Relaxed point defects in Cu2Al2Si5Se6S4 (C2)

Each is one defect in a periodic cell, named by the atoms that it adds and removes. Nearby atoms may have rearranged, and its site needn't be the most stable one. Unless it was free, the lattice is the bulk crystal's, which may come from another functional.

Se in place of one Cu atom (Al6Cu5S12Se19Si15, charge -1), loosely relaxed in r2SCAN+rVV10:
57
Lattice="0 10.4149 0 -8.0013 0 -7.9577 -8.0096 5.2074 7.9504" pbc="T T T"
Si -6.749 1.287 -6.484
Si -9.412 9.031 -6.518
Se -7.842 7.7 -5.53
Se -8.087 2.662 -5.249
S -10.776 5.188 -5.164
Al -6.685 9.158 -4.069
Cu -9.313 11.445 -3.959
Al -6.439 3.861 -3.939
Al -11.814 8.844 -3.726
Se -9.772 7.608 -3.119
S -7.728 5.138 -2.653
Se -5.167 7.903 -2.667
Se -10.622 2.641 -2.64
S -2.634 5.072 -2.57
S -7.781 10.477 -2.581
Se -5.272 2.369 -2.491
Se -11.677 7.456 -1.594
Si -12.032 11.623 -1.56
Si -6.537 6.463 -1.503
Si -9.015 9.064 -1.51
Si -3.871 3.781 -1.37
Si -10.648 10.263 -0.183
Se -7.849 7.702 -0.08
Se -13.411 12.698 -0.076
Se -7.951 12.844 -0.06
Se -2.63 2.378 -0.049
Si -5.245 5.168 -0.008
Si -0.046 10.337 -0.001
Se -2.62 7.618 0.099
Se -13.771 8.042 0.073
Si -6.697 3.788 1.284
Si -12.085 9.063 1.291
Si -9.331 11.641 1.32
Si -3.947 6.418 1.532
Se -10.627 7.604 2.296
Se -5.279 12.815 2.411
S -7.961 5.069 2.459
S -13.375 5.247 2.54
Se -10.72 13.04 2.508
S -13.22 10.339 2.593
S -8.137 10.351 2.59
Se -5.357 7.803 2.683
S -2.684 10.247 2.659
Al -9.513 9.051 3.849
Al -4.167 3.86 3.944
Cu -6.67 6.206 3.92
Cu -11.926 6.411 3.893
Cu -6.719 11.606 3.883
Al -9.165 14.226 3.898
Cu -11.904 11.534 3.98
S -10.528 5.119 5.169
Se -7.965 7.802 5.203
S -5.25 10.389 5.151
S -5.507 4.963 5.408
Se -8.141 12.734 5.447
Si -9.337 6.426 6.416
Si -6.707 14.089 6.608

Se in place of one Cu atom (Al6Cu5S12Se19Si15, charge -3), loosely relaxed in r2SCAN+rVV10:
57
Lattice="0 10.4149 0 -8.0013 0 -7.9577 -8.0096 5.2074 7.9504" pbc="T T T"
Si -8.066 10.378 -7.852
Si -6.704 1.3 -6.43
Si -9.504 9.163 -6.43
Se -8.151 7.679 -5.375
Se -8.068 2.698 -5.244
S -5.504 10.386 -5.221
S -10.647 10.427 -5.12
Se -10.734 5.467 -4.624
Al -6.907 9.1 -3.959
Cu -4.06 1.212 -3.929
Al -6.464 3.883 -3.848
Al -11.891 9.003 -3.841
Cu -9.276 11.606 -3.779
S -7.846 5.248 -2.699
Se -5.287 7.858 -2.675
S -13.255 10.356 -2.579
Se -5.227 2.574 -2.385
Se -10.669 2.68 -2.429
S -13.54 5.051 -2.363
S -7.949 10.393 -2.41
Se -10.605 7.677 -2.341
Si -6.645 6.451 -1.443
Si -12.05 11.645 -1.35
Si -9.232 9.073 -1.277
Si -14.738 14.137 -1.202
Si -3.54 4.033 -1.023
Se -2.961 1.927 -0.05
Se -7.892 7.717 0.014
Si -5.288 5.199 0.051
Se -13.305 7.59 0.064
Se -2.983 8.202 0.142
Si -10.646 10.375 0.076
Se -13.462 12.747 0.09
Se -7.901 12.834 0.086
S -2.071 4.982 0.304
Si -3.58 6.24 1.321
Si -6.671 3.836 1.408
Si -12.05 8.98 1.387
Si -9.302 11.686 1.501
Se -10.613 7.56 2.452
S -13.362 10.269 2.477
S -7.911 5.088 2.631
Se -5.258 12.874 2.578
Se -10.707 13.102 2.598
Se -5.342 7.807 2.737
S -8.089 10.367 2.701
Cu -12.096 11.54 3.832
Al -9.491 9.049 3.94
Al -9.135 14.214 4.014
Cu -6.651 6.352 4.083
Cu -6.676 11.608 4.057
Al -4.215 3.919 4.154
S -10.743 10.361 5.184
S -10.546 15.515 5.154
Se -8.045 7.842 5.427
Se -8.14 12.738 5.598
Si -9.422 6.349 6.505

Se in place of one Cu atom (Al6Cu5S12Se19Si15, charge +2, atomic moments summing to 0.7 μB), loosely relaxed in r2SCAN+rVV10:
57
Lattice="0 10.4149 0 -8.0013 0 -7.9577 -8.0096 5.2074 7.9504" pbc="T T T"
Si -6.691 1.318 -6.485
Se -7.881 7.642 -5.552
Se -8.066 2.729 -5.291
S -5.455 10.436 -5.286
Al -6.402 3.824 -3.957
Al -6.787 9.107 -4.018
Al -11.893 9.161 -4.045
Cu -9.334 11.547 -3.998
Se -9.718 5.938 -3.607
Se -10.649 2.652 -2.673
Se -5.2 7.927 -2.661
S -13.234 10.358 -2.681
S -13.396 5.121 -2.565
S -8.047 10.334 -2.587
S -2.685 5.107 -2.54
Se -5.336 2.353 -2.426
S -7.644 5.035 -2.437
Se -10.895 7.707 -2.321
Si -12.016 11.677 -1.467
Si -3.899 3.796 -1.355
Si -6.541 6.576 -1.435
Si -14.608 14.229 -1.352
Si -9.21 9.064 -1.341
Se -2.651 2.431 -0.018
Si -5.309 5.17 -0.007
Se -13.414 7.738 0.014
Se -7.984 7.672 -0.035
Se -2.63 7.668 -0.002
Si -10.676 10.383 0.005
Se -8.009 12.846 -0.013
Se -13.32 12.879 -0.018
Si -15.997 15.607 -0.013
Si -6.748 3.793 1.319
Si -1.362 9.019 1.34
Si -4.072 6.603 1.38
Si -12.076 9.015 1.358
Si -9.317 11.693 1.464
Se -10.609 7.609 2.41
Se -5.336 12.754 2.404
S -7.949 5.107 2.512
S -2.59 10.332 2.522
S -3.006 5.108 2.552
Se -5.451 7.916 2.614
S -13.263 10.337 2.568
Se -10.722 13.09 2.601
S -8.13 10.362 2.668
Al -9.494 9.073 3.949
Al -4.301 3.782 3.959
Cu -6.69 6.306 3.954
Cu -11.965 6.4 3.953
Cu -11.947 11.527 3.973
Cu -6.701 11.581 3.988
Al -9.162 14.288 3.974
S -10.532 5.166 5.249
Se -7.933 7.867 5.312
Se -8.05 12.832 5.511
Si -9.334 6.483 6.471

Se in place of one Cu atom (Al6Cu5S12Se19Si15, charge -2, atomic moments summing to 0.7 μB), loosely relaxed in r2SCAN+rVV10:
57
Lattice="0 10.4149 0 -8.0013 0 -7.9577 -8.0096 5.2074 7.9504" pbc="T T T"
Si -8.03 10.382 -7.857
Si -9.483 9.164 -6.456
Si -6.677 1.286 -6.415
Se -8.147 7.668 -5.406
Se -8.042 2.684 -5.234
S -10.635 10.431 -5.151
S -5.482 10.375 -5.206
Se -10.691 5.323 -4.861
Al -6.903 9.078 -3.973
Cu -4.063 1.218 -3.9
Al -11.876 9.029 -3.869
Al -6.456 3.878 -3.836
Cu -9.271 11.596 -3.788
S -7.868 5.229 -2.72
S -2.711 5.155 -2.66
Se -5.303 7.846 -2.653
S -13.249 10.352 -2.601
S -13.49 5.064 -2.381
Se -10.646 7.628 -2.413
S -7.982 10.34 -2.422
Se -10.658 13.082 -2.441
Se -5.238 2.558 -2.347
Si -6.688 6.438 -1.456
Si -12.055 11.642 -1.355
Si -9.258 8.997 -1.309
Si -14.695 14.147 -1.214
Si -3.623 3.993 -1.022
Se -2.879 2.013 0.01
Se -7.958 7.65 0.025
Si -5.33 5.208 0.053
Se -13.296 7.607 0.092
Se -3.016 8.278 0.097
Si -10.645 10.351 0.052
Se -13.453 12.743 0.097
Se -7.909 12.828 0.1
S -2.092 5.163 0.287
Si -3.737 6.414 1.332
Si -6.689 3.834 1.424
Si -12.033 8.987 1.407
Si -9.305 11.665 1.502
Se -10.612 7.571 2.497
S -13.318 10.276 2.531
S -7.924 5.097 2.637
Se -5.276 12.849 2.568
Se -10.707 13.077 2.621
Se -5.336 7.799 2.705
S -8.095 10.359 2.721
Cu -12.058 11.53 3.907
Al -9.485 9.057 3.977
Al -9.153 14.234 4.027
Al -4.217 3.875 4.143
Cu -6.637 6.342 4.071
Cu -6.687 11.607 4.063
S -10.539 5.133 5.199
Se -7.998 7.859 5.425
Se -8.123 12.769 5.597
Si -9.379 6.384 6.519

Se in place of one Al atom (Al5Cu6S12Se19Si15, charge +1), relaxed in r2SCAN+rVV10:
57
Lattice="0 10.4149 0 -8.0013 0 -7.9577 -8.0096 5.2074 7.9504" pbc="T T T"
Si -9.403 9.016 -6.562
Si -6.674 1.293 -6.473
Se -7.968 7.616 -5.473
Se -8.076 2.692 -5.326
S -5.458 10.396 -5.264
Al -6.525 3.916 -3.968
Cu -9.364 6.395 -3.954
Al -11.851 9.085 -3.957
Al -6.827 9.097 -3.998
Cu -9.354 11.547 -3.981
Cu -3.998 1.16 -3.895
S -7.903 5.169 -2.676
Se -5.275 7.856 -2.654
S -13.24 10.365 -2.678
Se -10.628 2.673 -2.594
S -2.648 5.141 -2.606
S -8.044 10.354 -2.572
Se -5.37 2.481 -2.458
Se -10.723 7.646 -2.43
S -2.826 10.354 -2.413
Si -6.682 6.483 -1.474
Si -12.019 11.672 -1.466
Si -1.424 1.266 -1.405
Si -3.887 3.869 -1.406
Si -9.256 9.051 -1.374
Si -14.627 14.248 -1.33
Si -5.282 5.187 -0.056
Se -2.656 2.56 0.001
Se -13.364 7.665 0.013
Se -7.98 7.708 -0.042
Si -10.676 10.38 0.018
Si -0.031 10.394 0.03
Se -7.903 12.722 -0.031
Se -13.44 12.786 -0.037
Se -2.665 7.654 0.065
Si -6.614 3.732 1.211
Si -12.068 8.982 1.356
Si -4.012 6.473 1.489
Si -9.275 11.675 1.459
S -7.847 5.185 2.123
Se -10.644 7.565 2.46
S -13.269 10.331 2.535
Se -5.277 12.781 2.469
S -2.642 10.335 2.554
Se -10.709 13.106 2.625
S -2.802 5.17 2.711
Se -5.415 7.845 2.668
S -8.113 10.362 2.702
Cu -6.785 6.156 3.85
Al -9.497 9.04 3.924
Cu -11.957 11.56 3.91
Al -4.168 3.855 3.96
Cu -6.674 11.614 4.024
Se -9.093 14.531 4.069
Se -8.004 7.724 5.258
S -5.449 5.099 5.365
Se -8.068 12.779 5.528

Se in place of one Al atom (Al5Cu6S12Se19Si15, charge -1), relaxed in r2SCAN+rVV10:
57
Lattice="0 10.4149 0 -8.0013 0 -7.9577 -8.0096 5.2074 7.9504" pbc="T T T"
Si -8.006 10.38 -7.943
Si -6.641 1.232 -6.469
Se -7.952 7.608 -5.51
Se -8.046 2.624 -5.317
S -5.431 10.366 -5.225
Al -6.495 3.858 -3.973
Cu -9.343 6.373 -4.007
Al -11.869 9.133 -3.995
Al -6.816 9.057 -3.997
Cu -9.341 11.498 -3.987
Cu -3.975 1.146 -3.872
S -7.899 5.131 -2.728
S -2.719 5.183 -2.659
Se -5.276 7.794 -2.682
S -13.233 10.404 -2.677
Se -10.602 2.655 -2.648
S -8.051 10.294 -2.575
Se -10.757 7.62 -2.534
Se -5.345 2.465 -2.42
S -2.829 10.423 -2.254
Si -6.693 6.439 -1.495
Si -1.384 1.337 -1.353
Si -3.882 3.911 -1.39
Si -9.31 8.991 -1.409
Si -11.985 11.689 -1.448
Si -14.615 14.217 -1.346
Se -8.071 7.603 -0.092
Se -2.567 2.726 0.039
Si -5.33 5.166 -0.032
Se -13.295 7.553 0.014
Se -2.641 7.601 0.044
Si -10.649 10.339 -0.011
Se -7.927 12.732 -0.003
Se -13.284 12.917 -0.02
Si -6.714 3.773 1.275
Si -12.057 8.958 1.338
Si -1.396 9.001 1.357
Si -4.048 6.493 1.473
Si -9.387 11.693 1.455
S -7.844 5.205 2.274
Se -10.842 13.024 2.395
Se -10.636 7.569 2.492
S -13.345 10.254 2.465
S -2.622 10.338 2.508
Se -5.315 12.796 2.471
Se -5.414 7.957 2.579
S -2.849 5.181 2.697
S -8.139 10.376 2.683
Cu -6.624 6.295 3.847
Cu -12.013 11.511 3.8
Al -9.491 9.088 3.935
Al -4.193 3.847 3.957
Cu -6.72 11.613 4.022
Se -9.028 14.709 4.522
Se -7.991 7.793 5.272
S -5.428 5.101 5.363
Se -8.076 12.757 5.616

Se in place of one Al atom (Al5Cu6S12Se19Si15, charge -3), loosely relaxed in r2SCAN+rVV10:
57
Lattice="0 10.4149 0 -8.0013 0 -7.9577 -8.0096 5.2074 7.9504" pbc="T T T"
Si -6.686 1.212 -6.594
Se -7.973 7.639 -5.608
Se -8.04 2.646 -5.414
S -5.475 10.413 -5.281
Cu -9.351 6.448 -4.068
Al -6.853 9.081 -4.073
Al -6.52 3.893 -4.029
Al -11.864 9.185 -3.982
Cu -9.29 11.518 -4.047
Cu -4.029 1.217 -3.94
Se -10.534 2.695 -2.763
S -7.933 5.177 -2.788
S -2.799 5.164 -2.654
Se -5.324 7.823 -2.731
S -13.155 10.513 -2.699
S -8.04 10.31 -2.593
Se -5.44 2.504 -2.455
S -13.347 5.126 -2.534
Se -10.735 7.653 -2.542
S -2.81 10.419 -2.497
Si -1.511 1.241 -1.5
Si -6.718 6.455 -1.533
Si -11.91 11.802 -1.461
Si -3.949 3.891 -1.371
Si -9.307 9.032 -1.403
Se -8.077 7.609 -0.093
Se -12.973 13.209 -0.065
Se -2.58 2.693 -0.02
Si -5.391 5.188 -0.021
Se -13.307 7.612 -0.032
Se -2.883 7.791 -0.006
Si -10.632 10.42 -0.025
Se -7.97 12.811 0.072
Si -12.073 9.032 1.284
Si -1.429 9.042 1.251
Si -6.752 3.836 1.387
Si -4.113 6.562 1.458
Si -9.42 11.748 1.524
S -13.373 10.314 2.42
Se -5.252 12.854 2.44
Se -10.681 7.646 2.457
S -2.602 10.341 2.503
S -7.961 5.04 2.574
S -2.847 5.257 2.624
Se -10.759 13.121 2.578
Se -5.46 7.958 2.676
S -8.159 10.405 2.712
Cu -12.032 11.537 3.782
Al -4.189 3.942 3.94
Cu -6.615 6.229 3.932
Al -9.505 9.1 3.958
Cu -6.859 11.7 4.099
Se -8.205 13.604 4.713
Se -8.029 7.782 5.272
Si -6.744 14.029 6.485
Se -7.925 11.984 6.61
Si -8.048 15.552 7.805

Se in place of one Al atom (Al5Cu6S12Se19Si15, charge -5), loosely relaxed in r2SCAN+rVV10:
57
Lattice="0 10.4149 0 -8.0013 0 -7.9577 -8.0096 5.2074 7.9504" pbc="T T T"
Si -6.678 1.201 -6.551
Se -7.947 7.598 -5.554
Se -8.047 2.653 -5.398
S -5.464 10.404 -5.238
Cu -4.155 6.117 -4.07
Al -6.513 3.811 -3.951
Cu -9.318 6.358 -4.028
Al -6.829 9.057 -4.035
Cu -9.343 11.582 -4.045
Cu -3.948 1.146 -3.871
Al -11.794 9.21 -3.938
Se -10.562 2.71 -2.656
S -7.902 5.138 -2.725
Se -5.317 7.766 -2.709
S -8.044 10.362 -2.669
Se -10.675 7.658 -2.554
S -13.078 10.468 -2.581
S -2.625 10.3 -2.539
Se -5.351 2.458 -2.412
Si -6.691 6.425 -1.44
Si -9.337 9.147 -1.419
Si -3.916 3.961 -1.339
Si -11.872 11.757 -1.322
Se -8.034 7.79 -0.158
Se -2.58 2.641 -0.029
Se -13.257 7.53 -0.003
Se -7.964 12.751 0.023
Se -13.063 13.226 -0.028
Si -5.444 5.107 0.106
Se -2.753 7.631 0.073
Si -10.504 10.521 0.159
Si -11.995 9.005 1.28
Si -1.394 9.005 1.302
Si -6.897 3.735 1.543
Si -4.12 6.496 1.508
S -7.411 5.777 1.821
Si -9.186 11.973 1.826
Se -11.225 12.764 2.297
S -13.432 10.156 2.42
Se -5.163 12.683 2.421
Se -10.652 7.561 2.461
S -2.578 10.346 2.49
S -2.897 5.201 2.749
Se -5.351 8.034 2.699
S -8.045 10.289 2.731
Se -8.337 13.638 3.262
Al -4.239 3.763 3.933
Cu -6.744 6.335 3.866
Al -9.445 9.034 3.91
Cu -6.744 11.709 4.152
S -5.663 4.926 5.228
S -10.723 10.316 5.247
Se -8.005 7.786 5.327
Se -8.01 12.205 6.215
Si -9.48 6.41 6.477
Si -6.754 13.964 6.58
Si -8.031 15.537 7.863

Se in place of one Al atom (Al5Cu6S12Se19Si15, charge -2, atomic moments summing to 0.8 μB), loosely relaxed in r2SCAN+rVV10:
57
Lattice="0 10.4149 0 -8.0013 0 -7.9577 -8.0096 5.2074 7.9504" pbc="T T T"
Si -6.648 1.215 -6.57
Se -7.97 7.639 -5.582
Se -8.05 2.625 -5.415
S -5.455 10.392 -5.267
Cu -9.355 6.431 -4.053
Al -6.521 3.866 -4.034
Al -6.837 9.078 -4.049
Al -11.861 9.158 -4.013
Cu -9.307 11.512 -4.037
Cu -3.983 1.189 -3.928
S -7.921 5.159 -2.785
Se -10.538 2.695 -2.722
Se -5.318 7.817 -2.697
S -13.153 10.482 -2.699
S -2.819 5.148 -2.631
S -8.054 10.304 -2.586
S -2.684 10.386 -2.565
Se -5.432 2.451 -2.471
S -13.374 5.145 -2.532
Se -10.753 7.649 -2.541
Si -6.72 6.444 -1.523
Si -11.925 11.788 -1.451
Si -3.971 3.848 -1.378
Si -9.323 9.028 -1.398
Se -8.104 7.587 -0.098
Se -13.09 13.151 -0.094
Se -2.646 2.608 -0.017
Si -5.381 5.176 -0.016
Se -13.272 7.587 -0.031
Se -2.792 7.736 -0.012
Si -10.646 10.407 -0.001
Se -7.968 12.819 0.066
Si -12.074 9.014 1.312
Si -1.421 9.042 1.287
Si -6.767 3.845 1.384
Si -4.083 6.545 1.447
Si -9.411 11.747 1.526
S -13.376 10.307 2.43
Se -10.646 7.651 2.468
S -2.622 10.357 2.49
Se -5.306 12.855 2.516
S -7.943 5.103 2.576
S -2.849 5.231 2.635
Se -5.456 7.967 2.608
Se -10.798 13.099 2.551
S -8.146 10.447 2.751
Cu -12.052 11.522 3.804
Cu -6.594 6.312 3.925
Al -4.174 3.95 3.981
Al -9.5 9.117 3.969
Cu -6.795 11.812 4.186
Se -8.26 13.76 4.552
Se -7.997 7.838 5.299
Se -8.005 12.037 6.374
Si -6.778 14.097 6.442
Si -9.475 6.467 6.452
Si -8.049 15.575 7.849

Se in place of one Al atom (Al5Cu6S12Se19Si15, charge -4, atomic moments summing to 0.7 μB), loosely relaxed in r2SCAN+rVV10:
57
Lattice="0 10.4149 0 -8.0013 0 -7.9577 -8.0096 5.2074 7.9504" pbc="T T T"
Si -6.669 1.222 -6.54
Se -7.961 7.593 -5.538
Se -8.037 2.687 -5.404
S -5.474 10.405 -5.231
Cu -9.339 11.599 -4.062
Al -6.489 3.849 -3.978
Cu -9.343 6.379 -4.002
Al -6.831 9.053 -4.026
Al -11.806 9.192 -3.952
Cu -3.956 1.133 -3.863
Se -10.564 2.71 -2.655
S -7.898 5.144 -2.738
Se -5.309 7.79 -2.684
S -8.039 10.385 -2.675
S -2.613 10.284 -2.559
S -13.103 10.458 -2.594
Se -10.688 7.685 -2.517
Se -5.355 2.476 -2.43
Si -3.903 3.951 -1.362
Si -6.693 6.426 -1.448
Si -9.287 9.144 -1.424
Si -11.889 11.757 -1.343
Se -8.017 7.784 -0.141
Se -2.573 2.635 -0.046
Se -13.266 7.54 -0.028
Se -7.973 12.752 0.019
Se -13.055 13.192 0.005
Si -5.429 5.098 0.078
Se -2.761 7.622 0.073
Si -10.538 10.462 0.111
Si -12.012 8.975 1.295
Si -1.41 8.995 1.32
Si -6.895 3.741 1.521
Si -4.124 6.486 1.519
Si -9.246 11.868 1.727
S -7.559 5.717 1.857
S -13.36 10.228 2.431
Se -5.185 12.69 2.425
Se -11.089 13.007 2.356
Se -10.662 7.535 2.457
S -2.597 10.353 2.49
Se -5.38 7.985 2.722
S -8.081 10.243 2.694
S -2.896 5.197 2.761
Se -8.262 13.469 3.326
Cu -12.08 11.472 3.833
Cu -6.781 6.265 3.862
Al -9.468 9.005 3.916
Al -4.236 3.778 3.95
Cu -6.727 11.746 4.145
S -10.723 10.338 5.233
S -5.659 4.92 5.263
Se -7.996 7.779 5.316
Se -7.982 12.205 6.214
Si -9.475 6.4 6.458
Si -6.748 13.986 6.629
Si -8.048 15.551 7.895

Se in place of one Si atom (Al6Cu6S12Se19Si14, charge -2), relaxed in r2SCAN+rVV10:
57
Lattice="0 10.4149 0 -8.0013 0 -7.9577 -8.0096 5.2074 7.9504" pbc="T T T"
Si -6.684 1.304 -6.503
Si -9.407 9.04 -6.477
Se -8.063 2.81 -5.478
Se -7.995 7.724 -5.261
S -10.628 10.29 -5.258
S -5.437 10.406 -5.339
Cu -9.205 11.638 -4.092
Al -6.513 3.908 -3.996
Cu -9.483 6.408 -3.876
Al -6.806 9.304 -3.86
Al -11.68 8.915 -3.698
S -7.858 5.177 -2.738
Se -5.275 7.874 -2.659
S -13.204 10.336 -2.679
Se -10.646 2.668 -2.64
S -7.757 10.809 -2.583
Se -5.327 2.467 -2.498
S -2.666 5.136 -2.547
Se -11.075 7.119 -2.267
Se -9.694 9.216 -1.835
Si -12.071 11.709 -1.475
Si -6.669 6.474 -1.418
Si -3.888 3.82 -1.338
Se -2.688 2.345 -0.058
Si -10.731 10.4 -0.074
Si -5.312 5.181 -0.033
Se -13.348 7.659 0.008
Si -0.038 10.365 0.029
Se -13.437 12.847 -0.026
Se -7.926 12.842 0.005
Se -7.795 7.407 0.149
Se -2.604 7.658 0.102
Si -6.711 3.83 1.346
Si -12.055 9.005 1.323
Si -9.279 11.632 1.391
Si -4.035 6.502 1.481
Se -10.589 7.629 2.412
S -13.245 10.326 2.521
Se -5.298 12.833 2.48
Se -10.709 13.019 2.546
S -7.968 5.069 2.567
S -2.82 5.154 2.666
Se -5.322 7.93 2.688
S -8.105 10.344 2.66
Cu -6.657 6.342 3.904
Cu -11.989 6.408 3.923
Al -9.497 9.088 3.946
Al -4.183 3.894 3.975
Cu -11.986 11.535 3.967
Cu -6.662 11.562 3.978
Al -9.179 14.211 3.959
S -10.553 15.537 5.199
Se -7.963 7.837 5.307
S -5.503 5.066 5.402
Se -8.105 12.747 5.497
Si -9.356 6.415 6.451
Si -6.709 14.183 6.608

Se in place of one Si atom (Al6Cu6S12Se19Si14, charge -4), loosely relaxed in r2SCAN+rVV10:
57
Lattice="0 10.4149 0 -8.0013 0 -7.9577 -8.0096 5.2074 7.9504" pbc="T T T"
Si -9.484 9.13 -6.419
Se -8.034 2.715 -5.485
Se -7.938 7.788 -5.402
S -10.687 10.193 -5.055
Cu -9.295 6.325 -4.144
Cu -9.21 11.559 -4.015
Al -6.536 3.78 -3.939
Al -6.765 9.346 -3.937
Al -11.964 4.45 -3.784
Al -11.587 8.699 -3.411
S -7.838 5.134 -2.749
Se -5.262 7.867 -2.727
S -13.213 10.314 -2.712
Se -10.655 2.722 -2.613
Se -11.092 6.433 -2.618
S -7.631 10.783 -2.638
Se -5.305 2.378 -2.459
S -2.677 5.155 -2.519
Si -6.639 6.468 -1.472
Si -12.128 11.753 -1.537
Se -10.083 9.01 -1.443
Si -3.904 3.812 -1.33
Se -2.686 2.333 -0.055
Si -5.302 5.219 -0.051
Se -13.565 12.75 -0.058
Se -13.249 7.693 -0.03
Si -10.828 10.527 -0.041
Se -7.684 7.441 0.129
Se -2.735 7.908 0.058
Si -0.104 10.381 0.059
Se -7.786 12.812 0.057
Si -6.642 3.874 1.401
Si -14.623 6.501 1.362
Si -3.969 6.52 1.414
Si -12.102 9.133 1.351
Si -9.272 11.677 1.366
S -2.65 5.081 2.287
Se -10.594 7.74 2.399
S -8.031 5.097 2.513
S -13.357 5.183 2.496
Se -10.717 13.041 2.531
S -13.341 10.305 2.631
Se -5.198 2.731 2.719
S -8.092 10.407 2.666
Se -5.249 7.812 2.8
Cu -6.718 6.29 3.917
Cu -11.983 6.434 3.852
Al -9.494 9.155 3.95
Cu -11.967 11.527 3.944
Cu -6.594 11.637 3.944
Al -9.176 14.222 3.94
S -10.542 5.159 5.155
Se -7.979 7.875 5.3
Se -8.212 12.67 5.457
S -5.774 5.048 5.564
Si -9.358 6.433 6.439
Si -6.911 14.095 6.663

Se in place of one Si atom (Al6Cu6S12Se19Si14, charge -1, atomic moments summing to 0.6 μB), relaxed in r2SCAN+rVV10:
57
Lattice="0 10.4149 0 -8.0013 0 -7.9577 -8.0096 5.2074 7.9504" pbc="T T T"
Si -6.676 1.291 -6.498
Si -9.387 9.029 -6.471
Se -8.082 2.735 -5.418
S -5.409 10.391 -5.354
Se -7.97 7.716 -5.261
S -10.605 10.271 -5.221
Al -6.524 3.899 -4.006
Cu -9.19 11.549 -3.957
Cu -9.481 6.431 -3.883
Al -6.765 9.29 -3.875
Al -11.84 8.901 -3.847
S -7.879 5.162 -2.73
S -13.22 10.339 -2.691
Se -10.632 2.659 -2.619
Se -5.255 7.857 -2.628
Se -5.326 2.473 -2.509
S -2.652 5.154 -2.546
S -7.654 10.77 -2.512
Se -11.086 7.247 -2.336
Se -9.536 9.191 -1.707
Si -6.673 6.456 -1.464
Si -12.066 11.698 -1.481
Si -3.89 3.832 -1.375
Se -2.706 2.385 -0.043
Si -5.308 5.164 -0.026
Se -7.964 7.466 0.01
Se -13.364 7.681 0.018
Si -10.722 10.411 -0.037
Si -0.036 10.368 0.028
Se -13.445 12.815 -0.029
Se -7.925 12.842 0.011
Se -2.596 7.666 0.102
Si -12.063 9.01 1.34
Si -6.697 3.805 1.355
Si -9.285 11.659 1.416
Si -4.01 6.481 1.464
Se -10.591 7.636 2.421
S -7.958 5.091 2.528
S -13.263 10.334 2.527
Se -5.274 12.828 2.484
Se -10.725 13.047 2.546
Se -5.416 7.887 2.587
S -2.809 5.157 2.675
S -8.104 10.353 2.659
Cu -6.674 6.312 3.931
Cu -11.993 6.405 3.918
Al -9.489 9.094 3.95
Al -9.191 14.257 3.942
Al -4.17 3.89 3.986
Cu -11.981 11.53 3.962
Cu -6.662 11.573 3.973
S -10.562 15.554 5.208
Se -7.962 7.835 5.314
S -5.474 5.076 5.415
Se -8.104 12.786 5.465
Si -9.373 6.438 6.467
Si -6.696 14.182 6.603

Se in place of one Si atom (Al6Cu6S12Se19Si14, charge -3, atomic moments summing to 0.6 μB), loosely relaxed in r2SCAN+rVV10:
57
Lattice="0 10.4149 0 -8.0013 0 -7.9577 -8.0096 5.2074 7.9504" pbc="T T T"
Si -6.637 1.281 -6.567
Si -9.482 9.12 -6.45
Se -8.035 2.733 -5.475
Se -7.947 7.771 -5.416
S -10.675 10.227 -5.105
Cu -9.309 6.331 -4.139
Al -6.509 3.842 -3.982
Cu -9.222 11.622 -4.026
Al -6.799 9.287 -3.926
Al -11.986 4.465 -3.751
Al -11.598 8.732 -3.513
S -7.833 5.152 -2.77
Se -5.269 7.866 -2.717
S -13.174 10.306 -2.692
Se -10.647 2.759 -2.592
Se -11.069 6.554 -2.587
S -7.791 10.689 -2.591
Se -5.324 2.4 -2.501
S -2.718 5.118 -2.527
Se -9.895 9.119 -1.582
Si -6.642 6.457 -1.464
Si -12.102 11.763 -1.522
Si -3.926 3.788 -1.311
Si -10.782 10.509 -0.052
Se -2.716 2.302 -0.049
Si -5.32 5.2 -0.036
Se -13.281 7.664 -0.03
Si -0.099 10.369 0.047
Se -13.533 12.769 -0.047
Se -7.689 7.426 0.138
Se -2.73 7.871 0.056
Se -7.784 12.801 0.073
Si -12.082 9.08 1.318
Si -6.648 3.862 1.43
Si -3.991 6.521 1.421
Si -9.251 11.66 1.397
S -2.68 5.1 2.349
Se -10.581 7.707 2.383
S -8.032 5.097 2.529
Se -10.714 13.031 2.527
S -13.302 10.321 2.555
S -13.404 15.612 2.574
Se -5.193 2.726 2.742
S -8.082 10.384 2.688
Se -5.277 7.841 2.769
Cu -6.717 6.306 3.918
Cu -11.96 6.434 3.868
Cu -11.974 11.524 3.935
Al -9.175 14.212 3.947
Al -9.501 9.132 3.952
Cu -6.577 11.617 3.964
S -10.547 5.139 5.167
Se -7.988 7.873 5.312
Se -8.197 12.664 5.465
S -5.756 5.081 5.573
Si -9.366 6.426 6.44
Si -6.884 14.092 6.654
